Relaxed surfaces of Ir (Fm-3m)

Miller indices refer to the conventional cell with roughly a = 3.8 Å. A slab's termination, or an adsorbate's site, needn't be the most stable one. Unless it was free, the lattice is the bulk crystal's, which may come from another functional.

A (111) slab with H added as an adsorbate (HIr28), relaxed in r2SCAN with the first 14 atoms held:
29
Lattice="-1.3592 7.0625 0 -6.7958 2.3542 0 0 0 20.9785" pbc="T T F"
Ir 0 0 5.967
Ir -4.078 2.354 5.967
Ir -1.359 2.354 5.967
Ir -5.437 4.708 5.967
Ir -2.718 4.708 5.967
Ir -6.796 7.062 5.967
Ir -4.078 7.062 5.967
Ir -2.718 1.569 8.142
Ir -6.796 3.924 8.142
Ir -4.078 3.924 8.142
Ir -1.359 3.924 8.142
Ir -5.437 6.278 8.142
Ir -2.718 6.278 8.142
Ir -6.796 8.632 8.142
Ir -1.35 0.784 10.338
Ir -5.442 3.131 10.338
Ir -2.718 3.139 10.346
Ir -6.796 5.494 10.335
Ir -4.079 5.492 10.335
Ir -1.364 5.501 10.338
Ir -5.435 7.847 10.335
Ir -4.067 2.351 12.506
Ir -1.361 2.365 12.506
Ir -5.435 4.716 12.504
Ir -2.726 4.701 12.506
Ir -6.79 7.057 12.504
Ir -4.085 7.06 12.504
Ir 0 0 12.59
H 0 0 14.173

A (111) slab with H added as an adsorbate (HIr28), relaxed in r2SCAN with the first 14 atoms held:
29
Lattice="-1.3592 7.0625 0 -6.7958 2.3542 0 0 0 20.9785" pbc="T T F"
Ir 0 0 5.967
Ir -4.078 2.354 5.967
Ir -1.359 2.354 5.967
Ir -5.437 4.708 5.967
Ir -2.718 4.708 5.967
Ir -6.796 7.062 5.967
Ir -4.078 7.062 5.967
Ir -2.718 1.569 8.142
Ir -6.796 3.924 8.142
Ir -4.078 3.924 8.142
Ir -1.359 3.924 8.142
Ir -5.437 6.278 8.142
Ir -2.718 6.278 8.142
Ir -6.796 8.632 8.142
Ir -1.362 0.785 10.334
Ir -5.433 3.137 10.332
Ir -2.717 3.136 10.334
Ir -6.8 5.491 10.332
Ir -4.077 5.497 10.332
Ir -1.359 5.493 10.329
Ir -5.435 7.85 10.334
Ir -4.106 2.372 12.528
Ir -1.329 2.37 12.528
Ir -5.437 4.708 12.501
Ir -2.717 4.727 12.505
Ir -4.079 7.029 12.528
Ir -6.813 7.054 12.505
Ir -8.139 9.406 12.505
H -2.718 1.569 13.524

A (111) slab with H added as an adsorbate (HIr28), relaxed in r2SCAN with the first 14 atoms held:
29
Lattice="-1.3592 7.0625 0 -6.7958 2.3542 0 0 0 20.9785" pbc="T T F"
Ir 0 0 5.967
Ir -4.078 2.354 5.967
Ir -1.359 2.354 5.967
Ir -5.437 4.708 5.967
Ir -2.718 4.708 5.967
Ir -6.796 7.062 5.967
Ir -4.078 7.062 5.967
Ir -2.718 1.569 8.142
Ir -6.796 3.924 8.142
Ir -4.078 3.924 8.142
Ir -1.359 3.924 8.142
Ir -5.437 6.278 8.142
Ir -2.718 6.278 8.142
Ir -6.796 8.632 8.142
Ir -1.359 0.785 10.331
Ir -5.439 3.137 10.331
Ir -2.715 3.138 10.331
Ir -6.797 5.49 10.33
Ir -4.078 5.496 10.331
Ir -1.362 5.496 10.33
Ir -5.433 7.848 10.33
Ir -4.093 2.362 12.501
Ir -1.36 2.382 12.533
Ir -5.422 4.718 12.501
Ir -2.717 4.691 12.501
Ir -4.101 7.048 12.533
Ir -6.796 7.062 12.504
Ir -8.131 9.403 12.533
H -1.359 0.785 13.536
